Relaxed structures: Fm-3m YN(100) on Pm-3m SrTiO3(100)

5 cells of YN(100) on 4 of SrTiO3(100), with [031] along [010]; the film is strained by +1.0% and +1.0% in the plane and −0.2% along its normal. The learned potential PET-MAD placed the film on the substrate, for up to three pairs of terminations. DFT then relaxed up to 6 Å on each side of the interface, with the rest of the substrate held and the rest of the film rigid, and the same atoms of each slab alone.

The strained slab of Fm-3m YN(100) alone (50 N and 50 Y atoms), relaxed in r2SCAN+rVV10:
100
Lattice="7.804 0 0 0 7.804 0 0 0 35.84" pbc="T T F"
Y 5.54 0.782 7.024
Y 0.858 2.342 7.024
Y 3.978 3.903 7.024
Y 7.099 5.464 7.024
Y 2.418 7.024 7.024
N 0.073 0.004 7.065
N 3.195 1.565 7.065
N 6.316 3.125 7.065
N 1.635 4.686 7.065
N 4.756 6.246 7.065
Y 0.076 0.002 9.392
N 5.539 0.783 9.373
Y 3.198 1.562 9.392
N 0.856 2.344 9.374
Y 6.319 3.123 9.392
N 3.978 3.905 9.374
Y 1.637 4.684 9.392
N 7.099 5.465 9.373
Y 4.759 6.245 9.392
N 2.417 7.026 9.373
N 0.076 0.003 11.827
Y 5.539 0.783 11.827
N 3.198 1.564 11.827
Y 0.857 2.344 11.827
N 6.319 3.124 11.827
Y 3.978 3.905 11.827
N 1.637 4.685 11.827
Y 7.1 5.466 11.827
N 4.758 6.246 11.827
Y 2.417 7.027 11.827
Y 0.076 0.003 14.265
N 5.539 0.783 14.265
Y 3.198 1.564 14.265
N 0.857 2.344 14.265
Y 6.319 3.124 14.265
N 3.978 3.905 14.265
Y 1.637 4.685 14.265
N 7.1 5.466 14.265
Y 4.758 6.246 14.265
N 2.417 7.027 14.265
N 0.076 0.003 16.703
Y 5.539 0.783 16.703
N 3.198 1.564 16.703
Y 0.857 2.344 16.703
N 6.319 3.124 16.703
Y 3.978 3.905 16.703
N 1.637 4.685 16.703
Y 7.1 5.466 16.703
N 4.758 6.246 16.703
Y 2.417 7.027 16.703
Y 0.076 0.003 19.14
N 5.539 0.783 19.14
Y 3.198 1.564 19.14
N 0.857 2.344 19.14
Y 6.319 3.124 19.14
N 3.978 3.905 19.14
Y 1.637 4.685 19.14
N 7.1 5.466 19.14
Y 4.758 6.246 19.14
N 2.417 7.027 19.14
N 0.076 0.003 21.578
Y 5.539 0.783 21.578
N 3.198 1.564 21.578
Y 0.857 2.344 21.578
N 6.319 3.124 21.578
Y 3.978 3.905 21.578
N 1.637 4.685 21.578
Y 7.1 5.466 21.578
N 4.758 6.246 21.578
Y 2.417 7.027 21.578
Y 0.076 0.003 24.016
N 5.539 0.783 24.016
Y 3.198 1.564 24.016
N 0.857 2.344 24.016
Y 6.319 3.124 24.016
N 3.978 3.905 24.016
Y 1.637 4.685 24.016
N 7.1 5.466 24.016
Y 4.758 6.246 24.016
N 2.417 7.027 24.016
N 0.073 0.001 26.475
Y 5.541 0.782 26.457
N 3.194 1.562 26.475
Y 0.859 2.343 26.457
N 6.316 3.123 26.475
Y 3.981 3.904 26.457
N 1.633 4.684 26.475
Y 7.102 5.465 26.457
N 4.755 6.244 26.475
Y 2.42 7.026 26.457
N 5.535 0.779 28.791
Y 3.197 1.559 28.822
N 0.853 2.34 28.791
Y 6.319 3.12 28.822
N 3.975 3.901 28.791
Y 1.636 4.681 28.822
N 7.096 5.461 28.791
Y 4.758 6.242 28.822
N 2.414 7.022 28.791
Y 0.076 7.803 28.822

The interface (50 N, 60 O, 20 Sr, 20 Ti and 50 Y atoms), relaxed in r2SCAN+rVV10:
200
Lattice="7.804 0 0 0 7.804 0 0 0 56" pbc="T T F"
O 1.989 0.035 7.017
O 5.891 0.035 7.017
O 0.046 1.979 7.023
O 3.948 1.979 7.023
O 1.989 3.937 7.017
O 5.891 3.937 7.017
O 0.046 5.881 7.023
O 3.948 5.881 7.023
Ti 1.89 1.905 7.111
Ti 5.792 1.905 7.111
Ti 1.89 5.806 7.111
Ti 5.792 5.806 7.111
Sr 3.867 3.886 8.851
Sr 7.769 3.886 8.851
Sr 3.867 7.787 8.851
Sr 7.769 7.787 8.851
O 1.97 1.957 8.951
O 5.872 1.957 8.951
O 1.97 5.859 8.951
O 5.872 5.859 8.951
O 1.979 0.001 10.902
O 5.881 0.001 10.902
Ti 1.908 1.948 10.919
Ti 5.81 1.948 10.919
O 0.022 1.952 10.901
O 3.924 1.952 10.901
O 1.979 3.902 10.902
O 5.881 3.902 10.902
Ti 1.908 5.85 10.919
Ti 5.81 5.85 10.919
O 0.022 5.854 10.901
O 3.924 5.854 10.901
Sr 0 0 12.841
Sr 3.902 0 12.841
O 1.951 1.951 12.841
O 5.853 1.951 12.841
Sr 0 3.902 12.841
Sr 3.902 3.902 12.841
O 1.951 5.853 12.841
O 5.853 5.853 12.841
O 1.951 0 14.792
O 5.853 0 14.792
O 0 1.951 14.792
Ti 1.951 1.951 14.792
O 3.902 1.951 14.792
Ti 5.853 1.951 14.792
O 1.951 3.902 14.792
O 5.853 3.902 14.792
O 0 5.853 14.792
Ti 1.951 5.853 14.792
O 3.902 5.853 14.792
Ti 5.853 5.853 14.792
Sr 0 0 16.743
Sr 3.902 0 16.743
O 1.951 1.951 16.743
O 5.853 1.951 16.743
Sr 0 3.902 16.743
Sr 3.902 3.902 16.743
O 1.951 5.853 16.743
O 5.853 5.853 16.743
O 1.951 0 18.694
O 5.853 0 18.694
O 0 1.951 18.694
Ti 1.951 1.951 18.694
O 3.902 1.951 18.694
Ti 5.853 1.951 18.694
O 1.951 3.902 18.694
O 5.853 3.902 18.694
O 0 5.853 18.694
Ti 1.951 5.853 18.694
O 3.902 5.853 18.694
Ti 5.853 5.853 18.694
Sr 3.888 0 20.598
O 5.848 1.892 20.646
O 2.014 1.963 20.628
Sr 0.021 3.896 20.598
Sr 3.892 3.9 20.592
O 1.927 5.913 20.626
O 5.799 5.856 20.644
Sr 0.02 7.797 20.587
O 0.036 1.919 22.498
O 1.963 3.941 22.497
O 5.848 3.858 22.521
O 7.749 5.858 22.533
O 1.976 0.038 22.634
Ti 5.9 1.933 22.615
Ti 1.968 1.966 22.646
Ti 1.94 5.832 22.639
O 3.868 5.849 22.616
Ti 5.858 5.808 22.611
O 3.952 1.913 22.669
O 5.847 7.765 22.678
Sr 0.024 0.06 24.289
Sr 3.982 3.766 24.331
Sr 3.941 7.661 24.299
Sr 7.795 3.968 24.365
O 1.95 2.231 24.515
O 1.709 5.93 24.513
O 6.126 1.97 24.578
O 5.731 5.621 24.577
Y 6.713 1.859 27.044
N 7.684 4.176 27.111
Y 5.356 5.149 27.066
N 4.44 2.675 27.187
Y 2.149 3.284 27.163
Y 0.784 6.483 27.187
N 6.053 7.402 27.213
N 1.379 0.971 27.254
N 3.074 5.824 27.262
Y 3.717 0.318 27.393
N 2.168 3.398 29.527
Y 7.63 4.186 29.526
N 0.639 6.512 29.537
N 3.748 0.309 29.595
Y 1.346 1.081 29.577
N 6.839 1.876 29.553
Y 4.545 2.687 29.559
N 5.336 4.996 29.553
Y 2.989 5.717 29.579
Y 6.121 7.326 29.565
Y 3.746 0.298 31.998
N 1.405 1.079 31.998
Y 6.867 1.859 31.998
N 4.526 2.639 31.998
Y 2.185 3.42 31.998
N 7.648 4.2 31.998
Y 5.307 4.981 31.998
N 2.965 5.761 31.998
Y 0.624 6.541 31.998
N 6.087 7.322 31.998
N 3.746 0.298 34.436
Y 1.405 1.079 34.436
N 6.867 1.859 34.436
Y 4.526 2.639 34.436
N 2.185 3.42 34.436
Y 7.648 4.2 34.436
N 5.307 4.981 34.436
Y 2.965 5.761 34.436
N 0.624 6.541 34.436
Y 6.087 7.322 34.436
Y 3.746 0.298 36.874
N 1.405 1.079 36.874
Y 6.867 1.859 36.874
N 4.526 2.639 36.874
Y 2.185 3.42 36.874
N 7.648 4.2 36.874
Y 5.307 4.981 36.874
N 2.965 5.761 36.874
Y 0.624 6.541 36.874
N 6.087 7.322 36.874
N 3.746 0.298 39.311
Y 1.405 1.079 39.311
N 6.867 1.859 39.311
Y 4.526 2.639 39.311
N 2.185 3.42 39.311
Y 7.648 4.2 39.311
N 5.307 4.981 39.311
Y 2.965 5.761 39.311
N 0.624 6.541 39.311
Y 6.087 7.322 39.311
Y 3.746 0.298 41.749
N 1.405 1.079 41.749
Y 6.867 1.859 41.749
N 4.526 2.639 41.749
Y 2.185 3.42 41.749
N 7.648 4.2 41.749
Y 5.307 4.981 41.749
N 2.965 5.761 41.749
Y 0.624 6.541 41.749
N 6.087 7.322 41.749
N 3.746 0.298 44.187
Y 1.405 1.079 44.187
N 6.867 1.859 44.187
Y 4.526 2.639 44.187
N 2.185 3.42 44.187
Y 7.648 4.2 44.187
N 5.307 4.981 44.187
Y 2.965 5.761 44.187
N 0.624 6.541 44.187
Y 6.087 7.322 44.187
Y 3.748 0.297 46.628
N 1.401 1.077 46.646
Y 6.87 1.858 46.628
N 4.523 2.638 46.646
Y 2.188 3.419 46.628
N 7.644 4.198 46.646
Y 5.309 4.98 46.628
N 2.962 5.759 46.646
Y 0.627 6.54 46.628
N 6.083 7.32 46.646
N 3.742 0.294 48.962
Y 1.404 1.074 48.993
N 6.864 1.855 48.962
Y 4.526 2.635 48.993
N 2.182 3.415 48.962
Y 7.647 4.196 48.993
N 5.303 4.976 48.962
Y 2.965 5.756 48.993
N 0.621 6.537 48.962
Y 6.086 7.317 48.993
